Relaxed surfaces of LaRu2GeN (Cmcm)

Miller indices refer to the conventional cell with roughly a = 4.0 Å, b = 11.3 Å, c = 7.3 Å. A slab's termination, or an adsorbate's site, needn't be the most stable one. Unless it was free, the lattice is the bulk crystal's, which may come from another functional.

A (112) slab (8 Ge, 8 La, 8 N and 16 Ru atoms), relaxed in r2SCAN:
40
Lattice="5.995 0 0 2.6108 10.4253 0 0 0 24.8727" pbc="T T F"
Ge 1.545 0.259 8.03
Ru 2.901 2.352 8.187
La 4.841 5.05 8.356
N 4.704 2.325 8.514
N 5.979 7.512 8.491
Ru 4.23 8.223 8.595
La 7.113 9.988 8.585
Ru 1.754 6.907 8.822
Ge 1.789 4.397 9.061
Ru 6.395 2.185 9.228
Ru 4.257 10.32 10.475
Ge 2.88 8.204 10.646
Ru 2.993 5.64 10.939
La 3.499 2.487 11.031
N 4.724 4.948 11.013
N 6.012 10.181 11.086
Ru 6.455 4.24 11.216
La 5.872 7.427 11.253
Ge 0.478 1.758 11.763
Ru 7.726 10.055 11.836
Ru 2.958 7.565 13.036
Ge 1.601 5.435 13.11
La 4.813 10.193 13.619
Ru 1.619 2.954 13.657
La 4.575 4.707 13.842
N 4.672 7.438 13.786
Ru 5.081 1.554 13.934
N 3.35 2.246 13.86
Ge 7.804 9.416 14.227
Ru 6.427 7.299 14.398
Ru 1.679 5.009 15.645
Ge 6.285 2.797 15.812
Ru 0.325 0.287 16.051
La 3.571 7.631 16.288
Ru 6.454 9.396 16.278
N 3.37 4.869 16.359
N 4.705 10.108 16.382
La 3.233 2.144 16.517
Ru 5.173 4.842 16.685
Ge 6.529 6.935 16.843

A (110) slab (6 Ge, 6 La, 6 N and 12 Ru atoms), relaxed in r2SCAN:
30
Lattice="5.995 0 0 0 7.2729 0 0 0 26.473" pbc="T T F"
La 5.748 5.455 8.019
Ge 1.908 1.818 8.542
Ru 2.975 4.033 9.062
Ru 2.975 6.876 9.062
N 4.733 3.678 9.479
N 4.733 7.232 9.479
Ru 0.462 0.414 10.043
Ru 0.462 3.222 10.043
Ge 1.575 5.455 10.546
La 3.574 1.818 11.157
La 4.566 5.455 11.594
Ge 0.49 1.818 12.211
Ru 1.651 4.025 12.634
Ru 1.651 6.885 12.634
N 3.384 0 13.237
N 3.384 3.636 13.237
Ru 5.117 0.388 13.839
Ru 5.117 3.248 13.839
Ge 0.283 5.455 14.262
La 2.202 1.818 14.879
La 3.195 5.455 15.316
Ge 5.193 1.818 15.927
Ru 0.312 4.051 16.43
Ru 0.312 6.858 16.43
N 2.035 0.041 16.994
N 2.035 3.595 16.994
Ru 3.794 0.397 17.411
Ru 3.794 3.24 17.411
Ge 4.86 5.455 17.931
La 1.02 1.818 18.454

A (041) slab (16 Ge, 16 La, 16 N and 32 Ru atoms), relaxed in r2SCAN:
80
Lattice="3.9563 0 0 0 31.216 0 0 0 26.1883" pbc="T T F"
N 0 27.5 8.122
Ge 0 3.071 8.297
Ge 1.978 18.556 8.427
Ru 0 0.568 8.907
La 1.978 26.131 8.902
Ru 1.978 4.262 9.131
Ru 1.978 16.108 9.093
N 0 24.219 9.119
N 1.978 8.823 9.16
La 0 10.669 9.222
Ru 0 19.734 9.24
La 0 7.176 9.305
La 1.978 22.616 9.308
Ru 0 28.789 9.276
Ge 1.978 30.277 9.271
Ge 0 14.537 9.429
Ru 1.978 1.827 9.689
Ru 1.978 13.246 9.665
Ru 0 17.297 9.9
N 1.978 5.655 10.355
N 0 21.149 10.437
Ru 0 24.727 11.031
Ru 1.978 9.172 11.138
Ge 0 27.224 11.297
Ru 1.978 28.85 11.338
La 0 3.969 11.51
Ge 1.978 11.622 11.5
N 1.978 2.043 11.573
La 1.978 19.496 11.623
Ru 0 13.209 11.706
La 0 0.158 11.768
N 0 17.576 11.772
Ru 1.978 6.545 12.027
La 1.978 15.677 12.003
Ru 0 22.115 12.055
Ge 1.978 23.721 12.208
Ge 0 8.114 12.284
Ru 1.978 26.234 12.555
Ru 0 10.61 12.737
N 1.978 29.877 12.931
N 0 14.273 13.257
Ru 1.978 2.324 13.452
Ru 0 17.916 13.634
Ge 1.978 4.82 13.904
Ge 0 20.429 13.98
Ru 1.978 22.035 14.134
Ru 0 6.389 14.161
La 0 28.473 14.185
La 1.978 12.776 14.42
N 1.978 26.574 14.416
Ru 1.978 30.941 14.483
N 0 10.891 14.616
La 0 24.654 14.566
Ge 0 1.312 14.688
La 1.978 8.965 14.678
Ru 0 15.3 14.851
Ge 1.978 16.926 14.892
Ru 0 3.762 15.051
Ru 1.978 19.423 15.157
N 0 7.279 15.834
N 1.978 23.001 15.751
Ru 1.978 26.853 16.289
Ru 0 11.107 16.499
Ru 0 30.904 16.524
Ge 1.978 29.613 16.759
La 1.978 5.757 16.884
Ge 0 13.873 16.917
Ru 1.978 15.361 16.912
La 0 21.534 16.88
Ru 1.978 24.416 16.948
La 1.978 2.265 16.967
N 0 4.111 17.028
Ru 0 8.672 17.058
N 1.978 19.931 17.069
Ru 0 28.042 17.096
Ru 1.978 12.366 17.281
La 0 18.019 17.286
Ge 0 25.594 17.761
Ge 1.978 9.863 17.891
N 1.978 16.65 18.067

A (131) slab (20 Ge, 20 La, 20 N and 40 Ru atoms), relaxed in r2SCAN:
100
Lattice="8.2793 0 0 2.6079 15.3887 0 0 0 28.4208" pbc="T T F"
N 7.98 0.145 8.248
Ru 3.92 2.656 8.387
Ru 9.325 10.299 8.436
La 5.631 0.26 8.734
La 2.673 8.008 8.849
Ge 8.027 5.265 8.93
Ge 5.091 13.015 8.961
N 3.053 1.212 9.088
Ru 6.024 3.709 9.127
N 8.457 8.83 9.087
Ru 3.226 11.4 9.134
La 0.65 2.151 9.228
Ge 3.579 4.957 9.152
Ge 9.215 12.627 9.298
Ru 2.871 14.196 9.282
La 6.181 9.992 9.374
Ru 5.776 6.128 9.662
Ru 8.135 7.346 10.174
Ru 5.432 15.109 10.189
N 6.469 2.316 10.297
N 3.681 10 10.254
Ru 7.042 12.75 10.54
Ru 1.587 5.051 10.566
La 3.863 2.593 11.362
La 9.313 10.261 11.411
Ge 3.273 15.285 11.508
Ru 4.084 5.965 11.567
Ge 6.096 7.665 11.593
N 6.743 11.239 11.627
Ru 9.595 13.679 11.557
Ru 6.781 1.169 11.75
N 1.296 3.538 11.656
Ru 3.904 8.808 11.703
Ge 1.895 7.25 11.792
Ge 7.408 14.972 11.757
La 7.015 4.523 11.978
La 4.176 12.213 11.953
Ru 0.962 2.073 12.755
Ru 6.405 9.805 12.785
N 9.924 12.433 12.928
N 4.439 4.737 12.951
Ru 8.017 7.36 13.124
Ru 5.229 15.059 13.073
La 1.921 4.883 13.936
La 7.411 12.602 13.896
Ge 4.178 9.898 14.025
Ru 5.109 0.566 14.09
Ge 7.023 2.22 14.06
Ru 2.263 8.25 14.089
N 7.682 5.879 14.236
N 4.868 13.589 14.185
Ru 4.833 3.513 14.331
Ru 2.007 11.218 14.332
Ge 2.919 1.859 14.361
Ge 8.371 9.57 14.396
La 5.139 6.865 14.525
La 10.629 14.585 14.485
Ru 7.32 4.409 15.348
Ru 4.533 12.107 15.297
N 2.626 7.034 15.492
N 8.111 14.73 15.47
Ru 6.145 9.662 15.636
Ru 0.7 2.005 15.666
La 5.535 14.945 16.443
La 8.374 7.254 16.467
Ge 2.376 12.218 16.628
Ru 3.161 2.91 16.671
Ge 5.142 4.496 16.664
Ru 8.646 10.659 16.718
N 0.366 0.54 16.764
N 5.807 8.228 16.793
Ge 6.453 11.802 16.828
Ge 0.997 4.182 16.913
Ru 2.955 5.788 16.864
Ru 8.466 13.502 16.854
La 3.236 9.207 17.01
La 6.079 1.485 17.058
Ru 5.508 6.717 17.881
Ru 2.684 14.417 17.855
N 3.473 1.762 18.124
Ru 7.118 4.358 18.232
N 8.869 9.468 18.167
Ru 4.415 12.121 18.247
Ru 6.773 13.339 18.759
La 6.369 9.475 19.047
Ru 1.399 5.271 19.139
Ge 3.335 6.84 19.123
La 1.013 1.928 19.192
Ru 3.918 0.369 19.294
N 6.889 2.867 19.332
Ru 9.324 8.068 19.286
N 4.093 10.637 19.334
Ge 8.971 14.511 19.269
Ge 7.459 6.452 19.459
Ge 4.523 14.203 19.49
La 9.876 11.46 19.572
La 4.311 3.819 19.686
Ru 6.022 1.423 20.034
Ru 3.225 9.168 19.984
N 1.962 3.934 20.173

A (152) slab (12 Ge, 12 La, 12 N and 24 Ru atoms), relaxed in r2SCAN:
60
Lattice="9.4253 0 0 -3.9514 9.9945 0 0 0 26.6976" pbc="T T F"
Ru 2.443 3.404 8.425
La 4.924 1.525 8.668
Ge 0.17 2.557 8.763
N 3.957 4.136 9.14
N 1.871 9.158 9.25
Ru 7.444 3.374 9.279
Ru 0.33 5.058 9.256
Ge -2.074 5.776 9.269
La 3.244 6.8 9.358
Ru 1.822 0.868 9.605
La -0.143 8.147 10.237
Ru 5.345 4.563 10.26
Ge 5.378 9.143 10.357
N 3.31 0.728 10.647
N 1.241 5.838 10.654
Ru 2.875 9.749 10.694
Ru -0.516 1.548 10.969
Ge 6.499 2.277 11.164
Ru 6.384 6.998 11.246
La 2.439 3.393 11.255
Ru 4.596 0.989 11.983
La -0.943 4.623 12.027
Ge 4.365 5.768 12.273
Ru 1.968 6.42 12.286
N -1.63 7.273 12.441
N 0.294 2.224 12.527
Ru 4.275 8.305 12.553
Ge 1.754 8.867 12.761
La -2.245 9.92 12.788
Ru 5.589 3.629 13.032
Ru -0.238 7.506 13.665
La 7.596 1.215 13.91
Ge 3.597 2.267 13.937
Ru 1.076 2.829 14.145
N 5.057 8.911 14.17
N 6.981 3.861 14.256
Ru 3.383 4.714 14.412
Ge 0.986 5.366 14.424
Ru 4.707 0.151 14.714
La 6.294 6.512 14.67
La 2.912 7.741 15.442
Ru -1.033 4.137 15.452
Ge -1.148 8.857 15.534
Ru -3.558 9.586 15.728
Ru 2.476 1.385 16.003
N 4.11 5.297 16.044
N 5.992 0.412 16.05
Ge -0.027 1.991 16.34
Ru 0.006 6.571 16.438
La 5.494 2.987 16.46
Ru 7.48 0.272 17.092
La 2.107 4.334 17.34
N 3.479 1.976 17.448
Ge -2 5.358 17.428
Ru 5.02 6.076 17.441
Ru -2.093 7.76 17.418
N 1.394 6.998 17.558
Ge 5.181 8.578 17.935
La 0.426 9.609 18.03
Ru 2.908 7.73 18.273

A (130) slab (8 Ge, 8 La, 8 N and 16 Ru atoms), relaxed in r2SCAN:
40
Lattice="7.2729 0 0 0 8.2003 0 0 0 26.5614" pbc="T T F"
N 3.557 0.247 8.264
Ge 1.764 5.073 8.339
La 1.915 1.866 8.734
Ru 3.148 6.977 9.191
Ru 3.923 4.247 9.337
Ru 6.88 4.178 9.334
La 5.456 1.103 9.491
Ru 0.503 6.834 9.507
Ge 5.441 6.151 9.933
N 0.001 2.816 10.483
N 3.658 2.834 10.505
Ge 1.888 7.933 11.165
La 1.795 4.682 11.538
Ru 0.392 1.591 11.832
Ru 3.278 1.648 11.9
Ru 4.055 6.956 11.879
Ru 6.857 7.007 11.991
La 5.484 3.923 12.271
Ge 5.451 0.763 12.762
N 0.014 5.743 13.311
N 3.651 5.71 13.251
Ge 1.814 2.489 13.799
La 1.847 7.529 14.29
Ru 3.221 4.445 14.571
Ru 6.915 1.604 14.661
Ru 4.028 1.661 14.729
Ru 0.419 4.496 14.682
La 5.431 6.77 15.023
Ge 5.524 3.519 15.396
N 0.022 0.418 16.056
N 3.638 0.436 16.079
Ge 1.805 5.302 16.628
La 1.819 2.149 17.07
Ru 4.14 4.619 17.055
Ru 0.286 7.206 17.225
Ru 3.243 7.274 17.228
Ru 6.784 4.475 17.37
La 5.551 1.386 17.827
Ge 5.4 6.38 18.222
N 7.194 3.005 18.297

A (150) slab (12 Ge, 12 La, 12 N and 24 Ru atoms), relaxed in r2SCAN:
60
Lattice="7.2729 0 0 0 11.3953 0 0 0 26.8675" pbc="T T F"
Ge 1.818 7.155 7.815
La 5.455 0.806 8.085
Ru 0.577 9.172 8.588
Ru 3.059 9.172 8.588
N 3.844 2.478 8.712
N 7.065 2.478 8.712
La 1.818 4.061 8.909
Ru 4.045 6.786 9.004
Ru 6.865 6.786 9.004
Ge 5.455 8.936 8.95
Ge 1.818 10.971 9.73
La 5.455 3.898 9.911
Ru 0.403 1.493 10.213
Ru 3.233 1.493 10.213
N 0.014 5.729 10.457
N 3.623 5.729 10.457
Ru 4.034 10.146 10.821
Ru 6.876 10.146 10.821
La 1.818 7.769 10.993
Ge 5.455 0.822 11.224
Ge 1.818 2.829 11.804
La 5.455 7.239 11.886
Ru 0.398 4.872 12.067
Ru 3.238 4.872 12.067
N 3.677 9.213 12.421
N 7.233 9.213 12.421
Ru 4.034 2.134 12.841
Ru 6.875 2.134 12.841
La 1.818 11.2 12.971
Ge 5.455 4.257 13.138
Ge 1.818 6.198 13.729
La 5.455 10.65 13.897
Ru 0.398 8.321 14.026
Ru 3.239 8.321 14.026
N 0.04 1.242 14.446
N 3.596 1.242 14.446
Ru 4.035 5.583 14.8
Ru 6.875 5.583 14.8
La 1.818 3.215 14.982
Ge 5.455 7.626 15.063
Ge 1.818 9.633 15.643
La 5.455 2.685 15.875
Ru 0.397 0.309 16.046
Ru 3.239 0.309 16.046
N 3.65 4.725 16.41
N 7.259 4.725 16.41
Ru 4.04 8.961 16.654
Ru 6.87 8.961 16.654
La 1.818 6.557 16.956
Ge 5.455 10.879 17.137
Ge 1.818 1.519 17.917
Ru 0.408 3.669 17.864
Ru 3.228 3.669 17.864
La 5.455 6.394 17.958
N 0.208 7.977 18.155
N 3.429 7.977 18.155
Ru 4.213 1.283 18.279
Ru 6.696 1.283 18.279
La 1.818 9.649 18.782
Ge 5.455 3.3 19.053

A (021) slab (12 Ge, 12 La, 12 N and 24 Ru atoms), relaxed in r2SCAN with the first 22 atoms held:
60
Lattice="7.9125 0 0 1.9781 9.2154 0 0 0 29.0392" pbc="T T F"
La 1.978 5.171 12.286
La 5.934 5.171 12.286
Ru 3.956 2.641 12.648
Ru 7.913 2.641 12.648
Ge 1.978 1.057 12.922
Ge 5.934 1.057 12.922
Ru 3.956 7.759 13.304
Ru 7.913 7.759 13.304
N 3.956 4.081 13.847
N 7.913 4.081 13.847
Ru 3.956 0.403 14.39
Ru 7.913 0.403 14.39
Ge 1.978 7.105 14.772
Ge 5.934 7.105 14.772
Ru 3.956 5.521 15.045
Ru 7.913 5.521 15.045
La 1.978 2.991 15.407
La 5.934 2.991 15.407
N 3.956 1.211 16.08
N 7.913 1.211 16.08
La 3.956 8.646 16.753
La 7.913 8.646 16.753
La 7.9 1.679 7.946
Ge 1.977 6.879 8.068
Ge 5.965 6.885 8.079
Ru 3.953 8.249 8.511
Ru 7.949 8.276 8.462
N 1.802 0.734 9.242
N 6.101 0.718 9.285
Ru 5.894 4.723 9.389
Ru 2.032 4.752 9.402
Ru 3.982 6.187 9.831
Ru 7.886 6.187 9.838
Ge 3.952 3.333 10.249
Ge 7.922 3.55 10.287
Ru 1.912 2.057 10.588
Ru 6 2.07 10.588
La 5.938 8.826 10.834
La 1.98 8.651 10.973
N 7.871 6.944 11.576
N 4.003 6.953 11.579
Ru 1.988 6.095 17.096
Ru 5.925 6.078 17.095
Ge 3.956 4.537 17.381
Ge 7.908 4.537 17.382
Ru 7.89 2.032 17.74
Ru 3.98 2.063 17.767
N 2.073 7.445 18.376
N 5.837 7.414 18.391
Ru 5.963 3.8 18.8
Ru 1.945 3.874 18.803
Ru 5.834 9.033 19.214
Ge 5.959 1.299 19.293
Ge 1.96 1.465 19.251
Ru 2.078 9.029 19.28
La 7.916 6.561 19.864
La 3.957 6.063 19.997
N 6.204 4.86 20.427
N 1.682 4.886 20.452
La 7.897 3.264 21.033

A (131) slab (10 Ge, 10 La, 10 N and 20 Ru atoms), relaxed in r2SCAN with the first 14 atoms held:
50
Lattice="8.2003 0 0 2.8631 7.7685 0 0 0 28.2419" pbc="T T F"
La 3.518 0.406 11.912
Ru 6.6 1.604 12.753
N 5.337 5.849 12.932
Ru 1.211 2.326 13.111
La 4.294 3.524 13.952
Ge 8.554 7.373 14.046
Ru 9.411 4.98 14.108
N 2.474 1.485 14.21
Ru 6.6 5.759 14.313
Ge 7.457 3.366 14.375
La 3.518 7.215 14.469
Ru 3.737 0.645 15.31
N 2.474 4.89 15.488
Ru 6.548 1.366 15.667
N 10.833 7.561 8.26
Ru 7.054 4.54 8.396
La 9.875 5.39 8.75
Ge 3.11 1.502 8.964
N 8.159 3.29 9.104
La 6.39 1.358 9.215
Ru 6.815 6.948 9.152
Ge 4.863 5.229 9.314
Ru 4.087 7.605 9.288
Ru 1.257 2.538 10.195
N 8.27 6.869 10.313
Ru 4.027 3.235 10.573
La 7.143 4.504 11.387
Ge 0.331 0.576 11.519
N 5.356 2.433 11.628
Ru 4.048 5.959 11.568
Ge 2.081 4.336 11.778
Ru 9.469 6.737 11.756
La 1.422 2.587 16.492
Ge 5.743 6.406 16.606
Ru 6.522 3.996 16.717
N 7.795 0.529 16.788
Ru 3.774 4.859 16.839
Ge 4.64 2.375 16.875
La 8.881 6.201 17.034
Ru 3.772 7.487 17.883
Ru 3.666 0.464 18.229
N 7.691 3.82 18.193
Ru 3.468 3.113 18.868
La 6.796 1.487 19.06
Ge 2.967 5.53 19.209
Ru 9.171 3.762 19.315
N 7.829 7.464 19.325
Ge 1.799 1.39 19.512
La 6.122 5.409 19.554
Ru 8.896 6.147 19.996

A (111) slab (8 Ge, 8 La, 8 N and 16 Ru atoms), relaxed in r2SCAN with the first 14 atoms held:
40
Lattice="5.995 0 0 1.3054 8.1758 0 0 0 28.6536" pbc="T T F"
Ru 6.417 7.367 12.162
La 3.506 5.613 12.473
Ru 1.656 2.977 12.749
Ge 6.479 5.138 13.398
Ge 0.289 0.977 13.54
N 3.384 3.058 13.469
Ru 5.112 3.138 14.189
La 3.262 0.503 14.465
Ru 1.656 6.925 14.776
N 3.384 6.293 15.13
Ru 5.112 5.661 15.484
La 2.201 3.907 15.796
Ru 0.351 1.271 16.071
Ge 5.174 3.432 16.72
La 5.809 3.56 7.918
N 4.633 1.397 8.396
Ru 2.9 2.213 8.443
Ru 0.478 0.995 8.983
La 4.833 7.391 9.154
Ru 3.01 4.591 9.461
N 4.743 4.852 10.015
Ge 1.8 6.827 9.97
Ge 1.524 2.732 10.353
Ru 6.437 4.885 10.797
La 4.535 2.218 11.158
Ru 1.638 0.402 11.447
N 4.698 7.983 11.746
N 2.055 1.374 16.825
Ge 6.274 7.44 16.845
Ru 3.815 1.423 17.443
La 3.219 6.967 17.801
Ru 6.362 5.202 18.1
N 2.083 4.566 18.422
Ru 3.791 3.933 18.793
La 0.886 2.301 19.177
Ru 6.384 7.768 19.359
Ge 3.829 1.667 19.919
N 2.07 7.952 20.034
Ge 4.984 5.738 20.062
Ru 3.822 7.869 20.515

A (041) slab (8 Ge, 8 La, 8 N and 16 Ru atoms), relaxed in r2SCAN with the first 18 atoms held:
40
Lattice="3.9563 0 0 1.9781 15.608 0 0 0 25.6559" pbc="T T F"
Ru 1.978 9.12 10.989
Ge 1.978 11.638 11.342
Ru 3.956 13.234 11.534
La 3.956 3.95 11.64
N 1.978 2.052 11.776
La 3.956 0.154 11.911
Ru 1.978 6.478 12.018
Ge 3.956 8.074 12.209
Ru 3.956 10.592 12.562
N 3.956 14.271 13.094
Ru 1.978 2.342 13.627
Ge 1.978 4.86 13.979
Ru 3.956 6.456 14.171
La 1.978 12.78 14.277
N 3.956 10.882 14.413
La 1.978 8.984 14.548
Ru 3.956 15.308 14.655
Ge 3.956 1.296 14.846
N 1.978 11.946 8.174
Ge 3.956 2.989 8.39
La 3.956 10.579 8.902
Ru 3.956 0.532 9.073
N 1.978 8.64 9.092
Ru 1.978 4.162 9.183
La 3.956 7.034 9.266
Ru 1.978 13.193 9.385
Ge 3.956 14.651 9.444
Ru 1.978 1.788 9.872
N 1.978 5.565 10.372
Ru 3.956 3.792 15.141
N 3.956 7.353 15.82
Ru 3.956 11.159 16.309
Ru 1.978 15.241 16.655
La 1.978 5.843 16.919
Ge 3.956 13.928 16.863
Ru 3.956 8.761 17.007
La 1.978 2.352 17.073
N 3.956 4.187 17.118
Ru 1.978 12.348 17.154
Ge 1.978 9.915 17.812

A (111) slab (16 Ge, 16 La, 16 N and 32 Ru atoms), relaxed in r2SCAN with the first 32 atoms held:
80
Lattice="8.2793 0 0 -1.8905 11.8401 0 0 0 28.9291" pbc="T T F"
Ru 7.341 0.744 12.162
Ru 6.396 6.665 12.162
La 5.15 3.343 12.473
La 4.205 9.263 12.473
Ru 2.256 4.754 12.749
Ru 1.311 10.674 12.749
Ge 5.15 0.332 13.398
Ge 4.205 6.252 13.398
N 2.608 3.06 13.469
Ge 0.065 5.788 13.54
N 1.663 8.98 13.469
Ge -0.88 11.709 13.54
Ru 2.96 1.367 14.189
Ru 2.014 7.287 14.189
La 0.065 2.778 14.465
La -0.88 8.698 14.465
Ru 6.154 5.376 14.776
Ru 5.209 11.296 14.776
N 5.802 3.57 15.13
N 4.857 9.49 15.13
Ru 5.45 1.765 15.484
Ru 4.505 7.685 15.484
La 3.26 4.363 15.796
La 2.315 10.283 15.796
Ru 0.366 5.774 16.071
Ru -0.58 11.694 16.071
Ge 3.26 1.352 16.72
Ge 2.315 7.272 16.72
N 0.717 4.08 16.791
N -0.228 10 16.791
Ge 7.4 0.889 16.862
Ge 6.454 6.809 16.862
La 2.615 6.654 7.937
N 0.271 7.363 8.385
N 1.074 1.521 8.512
Ru 1.668 3.298 8.456
Ru 0.64 9.206 8.508
Ru 0.091 5.535 8.967
Ru -0.87 11.552 8.963
La 6.989 2.318 9.127
La 6.201 8.23 9.177
Ru 4.045 3.679 9.528
Ru 3.188 9.596 9.549
Ge 6.088 5.202 9.988
N 3.629 7.877 10.006
Ge 5.178 11.13 10.013
N 4.577 2.038 10.168
Ge 1.952 4.817 10.345
Ge 1.083 10.785 10.281
Ru 4.909 0.353 10.838
Ru 3.947 6.211 10.789
La 1.971 1.765 11.094
La 1.022 7.706 11.159
Ru -0.303 4.353 11.473
Ru -1.203 10.285 11.459
N 7.672 2.533 11.749
N 6.746 8.461 11.758
Ru 0.115 8.291 17.433
Ru 1.068 2.371 17.468
La 6.439 3.793 17.738
La 5.492 9.746 17.821
Ru 5.191 0.455 18.088
Ru 4.231 6.414 18.131
N 2.948 10.5 18.418
N 3.887 4.613 18.525
Ru 2.587 8.724 18.784
Ru 3.546 2.794 18.898
La 1.322 5.401 19.075
La 0.51 11.342 19.148
Ru 7.75 0.845 19.376
Ru 6.768 6.822 19.359
Ge 0.366 8.356 19.908
Ge 1.333 2.409 19.969
Ge 5.52 1.828 20.089
N 7.129 5.167 20.11
Ge 4.523 7.833 20.148
N 6.281 11.05 20.055
Ru 7.392 3.367 20.488
Ru 6.495 9.316 20.54
La 4.806 4.769 20.958

A (110) slab (6 Ge, 6 La, 6 N and 12 Ru atoms), relaxed in r2SCAN:
30
Lattice="5.995 0 0 0 7.2729 0 0 0 27.2151" pbc="T T F"
La 4.823 1.818 8.094
Ge 1.826 1.818 8.876
Ru 3.013 4 9.473
Ru 3.013 6.909 9.473
N 4.775 0.05 9.851
N 4.775 3.586 9.851
Ru 0.497 0.391 10.482
Ru 0.497 3.245 10.482
Ge 1.532 5.455 10.887
La 3.521 1.818 11.595
La 4.572 5.455 11.846
Ge 0.504 1.818 12.592
Ru 1.649 4.035 13.025
Ru 1.649 6.875 13.025
N 3.384 0 13.608
N 3.384 3.636 13.608
Ru 5.12 0.398 14.19
Ru 5.12 3.238 14.19
Ge 0.27 5.455 14.623
La 2.196 1.818 15.369
La 3.247 5.455 15.621
Ge 5.237 1.818 16.328
Ru 0.277 4.028 16.733
Ru 0.277 6.882 16.733
N 1.994 3.687 17.364
N 1.994 7.223 17.364
Ru 3.755 0.364 17.742
Ru 3.755 3.273 17.742
Ge 4.942 5.455 18.339
La 1.945 5.455 19.121

A (113) slab (12 Ge, 12 La, 12 N and 24 Ru atoms), relaxed in r2SCAN with the first 22 atoms held:
60
Lattice="5.995 0 0 -2.0788 13.3576 0 0 0 28.0981" pbc="T T F"
La 0.122 6.672 11.887
Ru 1.728 3.671 12.144
Ge 3.095 5.8 12.453
Ru 3.033 8.348 12.489
N 1.305 9.072 12.496
Ru -0.422 9.797 12.503
Ge -0.484 12.345 12.54
Ru 2.962 1.116 12.848
La 2.489 11.473 13.106
N 4.69 0.827 13.513
La 4.812 3.539 13.92
Ru 0.422 0.539 14.178
Ge 1.789 2.668 14.486
Ru 1.728 5.215 14.523
N 0 5.94 14.53
Ru 4.267 6.665 14.537
Ge 4.206 9.212 14.573
Ru -0.422 11.341 14.882
La 1.183 8.341 15.139
N 1.305 11.052 15.546
La 3.506 0.407 15.954
Ru 3.033 10.764 16.211
La 2.707 13.137 7.922
N 0.014 1.97 8.32
Ge -0.341 12.166 8.421
Ru 1.751 1.28 8.591
Ru 4.26 2.656 8.609
Ge 4.165 5.17 8.554
La 1.134 4.343 8.958
Ru -0.486 7.174 9.103
N 1.315 7.051 9.402
La 1.384 9.725 9.83
Ru 2.999 6.788 10.102
N 2.616 12.137 10.341
Ge 4.368 8.963 10.431
Ru -1.632 11.458 10.412
Ru 0.905 12.888 10.451
Ge 2.888 2.115 10.59
Ru 4.257 4.233 10.859
La -0.115 1.266 11.088
N 0.017 3.974 11.453
Ge 2.921 6.077 16.532
Ge -1.581 12.882 16.454
Ru 0.373 2.088 16.562
N 4.655 2.82 16.626
Ru 2.915 3.544 16.596
Ru 4.38 8.25 16.984
La -0.178 5.274 17.225
N 0.1 7.991 17.637
Ru 1.861 7.624 18.129
La 0.161 10.694 18.08
Ru 3.001 12.372 18.429
Ru 1.621 0.421 18.46
Ge 3.091 9.791 18.469
Ge 1.544 2.917 18.635
N 1.295 13.106 18.694
Ru 2.829 5.154 18.904
La 4.528 2.174 19.224
N 4.499 4.825 19.576
Ru 0.337 4.664 19.864

A (221) slab (12 Ge, 12 La, 12 N and 24 Ru atoms), relaxed in r2SCAN with the first 25 atoms held:
60
Lattice="5.995 0 0 1.3054 15.0177 0 0 0 27.7558" pbc="T T F"
Ge 1.595 4.102 11.695
Ru 6.417 6.353 11.849
N 4.69 9.638 12.069
Ru 2.962 12.922 12.289
Ge 0.484 0.156 12.444
Ru 6.417 9.1 12.555
La 4.568 3.844 12.701
N 4.69 13.16 12.974
La 3.506 7.459 13.246
Ru 1.656 2.203 13.393
Ge 1.595 11.147 13.503
Ru 6.417 13.398 13.658
N 3.384 1.665 13.878
Ru 1.656 4.949 14.098
Ge 6.479 7.2 14.253
Ru 5.112 1.127 14.363
La 4.568 10.888 14.51
N 3.384 5.187 14.782
La 3.506 14.503 15.055
Ru 1.656 9.247 15.201
Ge 0.289 3.174 15.312
Ru 5.112 5.425 15.467
N 3.384 8.709 15.687
Ru 1.656 11.994 15.906
Ge 6.479 14.245 16.061
La 4.845 1.276 8.09
Ge 1.824 1.152 8.838
Ru 4.295 13.968 8.988
N 6.106 14.076 9.324
La 4.698 8.258 9.82
Ru 3.045 3.068 9.95
Ge 2.997 12.082 9.932
Ru 1.807 14.304 10.039
N 4.793 2.586 10.239
Ge 1.72 8.132 10.629
Ru 2.965 5.913 10.657
Ru 0.501 2.06 10.752
La 5.929 11.875 10.935
N 4.734 6.135 11.14
La 3.518 0.426 11.472
Ru 2.962 10.158 11.514
Ru 5.125 8.198 16.13
La 3.246 2.922 16.286
N 3.33 12.229 16.617
La 2.201 6.508 16.919
Ru 0.275 1.258 16.994
Ge 6.264 10.222 17.142
Ru 5.083 12.462 17.071
N 1.973 0.759 17.522
Ru 6.258 3.999 17.72
Ru 3.731 0.301 17.807
Ge 5.242 6.241 17.82
La 3.258 9.987 18.092
N 1.988 4.156 18.402
Ru 6.267 8.267 18.697
Ge 4.938 2.23 18.933
Ru 3.748 4.496 18.873
N 2.026 8.026 19.236
Ru 3.675 7.215 19.418
La 1.936 2.033 19.694
